Relaxed structures from a DFT study of OSiO adsorbed on Rh(211)

They can include metastable forms and reference structures, such as a clean host or a free molecule. Learned potentials proposed many of the starting structures, and made any amorphous part.

A slab (O2Rh72Si), relaxed in rev-vdW-DF2 with the first 36 atoms held:
75
Lattice="10.4379 0 0 -2.0876 10.227 0 0 0 22.5" pbc="T T F"
Rh 9.394 0.852 6
Rh 7.307 2.557 6
Rh 5.219 4.261 6
Rh 3.131 5.966 6
Rh 1.044 7.67 6
Rh -1.044 9.375 6
Rh 3.479 0 6.778
Rh 1.392 1.704 6.778
Rh -0.696 3.409 6.778
Rh 7.654 5.114 6.778
Rh 5.567 6.818 6.778
Rh 3.479 8.523 6.778
Rh 5.915 0.852 7.556
Rh 3.827 2.557 7.556
Rh 1.74 4.261 7.556
Rh -0.348 5.966 7.556
Rh 8.002 7.67 7.556
Rh 5.915 9.375 7.556
Rh 0 0 8.334
Rh 8.35 1.704 8.334
Rh 6.263 3.409 8.334
Rh 4.175 5.114 8.334
Rh 2.088 6.818 8.334
Rh 0 8.523 8.334
Rh 2.436 0.852 9.112
Rh 0.348 2.557 9.112
Rh 8.698 4.261 9.112
Rh 6.611 5.966 9.112
Rh 4.523 7.67 9.112
Rh 2.436 9.375 9.112
Rh 6.959 0 9.89
Rh 4.871 1.704 9.89
Rh 2.783 3.409 9.89
Rh 0.696 5.114 9.89
Rh -1.392 6.818 9.89
Rh 6.959 8.523 9.89
Rh 9.388 0.844 10.644
Rh 5.214 4.24 10.637
Rh 1.025 7.661 10.637
Rh 7.296 2.541 10.651
Rh 3.121 5.954 10.659
Rh -1.057 9.361 10.65
Rh 1.372 1.681 11.395
Rh 9.723 3.385 11.395
Rh 7.634 5.091 11.395
Rh 5.538 6.794 11.416
Rh 3.461 8.489 11.416
Rh 1.374 10.203 11.395
Rh 5.911 0.852 12.172
Rh 3.809 2.57 12.19
Rh 1.73 4.249 12.18
Rh -0.331 5.95 12.19
Rh 8.003 7.667 12.171
Rh 5.911 9.37 12.183
Rh -0.001 -0.001 13.029
Rh 8.35 1.704 13.029
Rh 6.263 3.409 13.02
Rh 0 8.522 13.02
Rh 4.187 5.088 13.073
Rh 2.061 6.824 13.074
Rh 2.42 0.842 13.69
Rh 0.312 2.512 13.685
Rh 8.691 4.244 13.69
Rh 6.634 5.951 13.696
Rh 2.416 9.394 13.696
Rh 4.567 7.724 13.773
Rh 6.932 0.02 14.416
Rh 4.837 1.669 14.41
Rh 9.019 6.778 14.41
Rh 6.983 8.5 14.416
Rh 2.769 3.305 14.488
Rh 0.597 5.079 14.488
Si 3.15 5.987 15.011
O 2.237 4.872 15.835
O 4.054 7.088 15.752

A slab (O2Rh72Si), relaxed in rev-vdW-DF2 with the first 36 atoms held:
75
Lattice="10.4379 0 0 -2.0876 10.227 0 0 0 22.5" pbc="T T F"
Rh 9.394 0.852 6
Rh 7.307 2.557 6
Rh 5.219 4.261 6
Rh 3.131 5.966 6
Rh 1.044 7.67 6
Rh -1.044 9.375 6
Rh 3.479 0 6.778
Rh 1.392 1.704 6.778
Rh -0.696 3.409 6.778
Rh 7.654 5.114 6.778
Rh 5.567 6.818 6.778
Rh 3.479 8.523 6.778
Rh 5.915 0.852 7.556
Rh 3.827 2.557 7.556
Rh 1.74 4.261 7.556
Rh -0.348 5.966 7.556
Rh 8.002 7.67 7.556
Rh 5.915 9.375 7.556
Rh 0 0 8.334
Rh 8.35 1.704 8.334
Rh 6.263 3.409 8.334
Rh 4.175 5.114 8.334
Rh 2.088 6.818 8.334
Rh 0 8.523 8.334
Rh 2.436 0.852 9.112
Rh 0.348 2.557 9.112
Rh 8.698 4.261 9.112
Rh 6.611 5.966 9.112
Rh 4.523 7.67 9.112
Rh 2.436 9.375 9.112
Rh 6.959 0 9.89
Rh 4.871 1.704 9.89
Rh 2.783 3.409 9.89
Rh 0.696 5.114 9.89
Rh -1.392 6.818 9.89
Rh 6.959 8.523 9.89
Rh 9.379 0.847 10.647
Rh 7.305 2.554 10.645
Rh 3.131 5.941 10.623
Rh 5.212 4.243 10.651
Rh 1.021 7.66 10.653
Rh -1.059 9.358 10.659
Rh 1.376 1.682 11.4
Rh 9.727 3.389 11.401
Rh 7.638 5.09 11.403
Rh 5.544 6.796 11.405
Rh 3.45 8.495 11.412
Rh 1.381 10.202 11.414
Rh 5.913 0.851 12.175
Rh 3.833 2.556 12.177
Rh 1.732 4.265 12.189
Rh -0.355 5.952 12.182
Rh 7.988 7.669 12.173
Rh 5.905 9.38 12.173
Rh 10.421 0.017 13.014
Rh 8.346 1.705 13.039
Rh 6.265 3.41 13.029
Rh 4.175 5.113 13.013
Rh 2.093 6.792 12.97
Rh -0.025 8.593 13.033
Rh 2.433 0.886 13.705
Rh 0.343 2.567 13.702
Rh 8.721 4.259 13.712
Rh 6.606 5.96 13.697
Rh 4.531 7.65 13.708
Rh 2.463 9.348 13.827
Rh 4.848 1.675 14.419
Rh 2.781 3.371 14.418
Rh 8.946 6.74 14.45
Rh 6.908 8.493 14.41
Rh 4.857 10.189 14.42
Rh 0.721 5.077 14.51
Si 1.369 7.665 15.107
O -0.217 8.215 15.17
O 1.499 6.287 15.973

A slab (O2Rh72Si), relaxed in rev-vdW-DF2 with the first 36 atoms held:
75
Lattice="10.4379 0 0 -2.0876 10.227 0 0 0 22.5" pbc="T T F"
Rh 9.394 0.852 6
Rh 7.307 2.557 6
Rh 5.219 4.261 6
Rh 3.131 5.966 6
Rh 1.044 7.67 6
Rh -1.044 9.375 6
Rh 3.479 0 6.778
Rh 1.392 1.704 6.778
Rh -0.696 3.409 6.778
Rh 7.654 5.114 6.778
Rh 5.567 6.818 6.778
Rh 3.479 8.523 6.778
Rh 5.915 0.852 7.556
Rh 3.827 2.557 7.556
Rh 1.74 4.261 7.556
Rh -0.348 5.966 7.556
Rh 8.002 7.67 7.556
Rh 5.915 9.375 7.556
Rh 0 0 8.334
Rh 8.35 1.704 8.334
Rh 6.263 3.409 8.334
Rh 4.175 5.114 8.334
Rh 2.088 6.818 8.334
Rh 0 8.523 8.334
Rh 2.436 0.852 9.112
Rh 0.348 2.557 9.112
Rh 8.698 4.261 9.112
Rh 6.611 5.966 9.112
Rh 4.523 7.67 9.112
Rh 2.436 9.375 9.112
Rh 6.959 0 9.89
Rh 4.871 1.704 9.89
Rh 2.783 3.409 9.89
Rh 0.696 5.114 9.89
Rh -1.392 6.818 9.89
Rh 6.959 8.523 9.89
Rh 9.387 0.827 10.647
Rh 7.309 2.54 10.619
Rh 5.192 4.268 10.618
Rh 1.041 7.665 10.646
Rh 3.122 5.958 10.652
Rh -1.05 9.358 10.659
Rh 1.374 1.672 11.401
Rh 9.723 3.381 11.398
Rh 7.637 5.089 11.413
Rh 3.471 8.498 11.403
Rh 1.376 10.201 11.398
Rh 5.563 6.784 11.452
Rh 5.915 0.844 12.175
Rh 3.821 2.545 12.175
Rh 1.738 4.265 12.173
Rh -0.35 5.971 12.171
Rh 7.98 7.643 12.204
Rh 5.902 9.382 12.2
Rh 6.22 3.389 12.898
Rh 8.383 1.687 12.993
Rh 4.157 5.122 13.012
Rh 2.089 6.828 13.043
Rh 0.001 8.518 13.046
Rh -2.084 10.21 13.033
Rh 2.457 0.845 13.701
Rh 0.361 2.539 13.698
Rh 4.517 7.709 13.718
Rh 2.431 9.355 13.698
Rh 8.749 4.212 13.751
Rh 6.586 5.919 13.851
Rh 2.756 3.378 14.413
Rh 0.69 5.073 14.413
Rh 9.034 6.787 14.423
Rh 6.934 8.501 14.432
Rh 6.989 0.073 14.498
Rh 4.83 1.706 14.463
Si 6.953 3.417 15.104
O 6.542 1.925 15.723
O 6.436 4.83 15.712
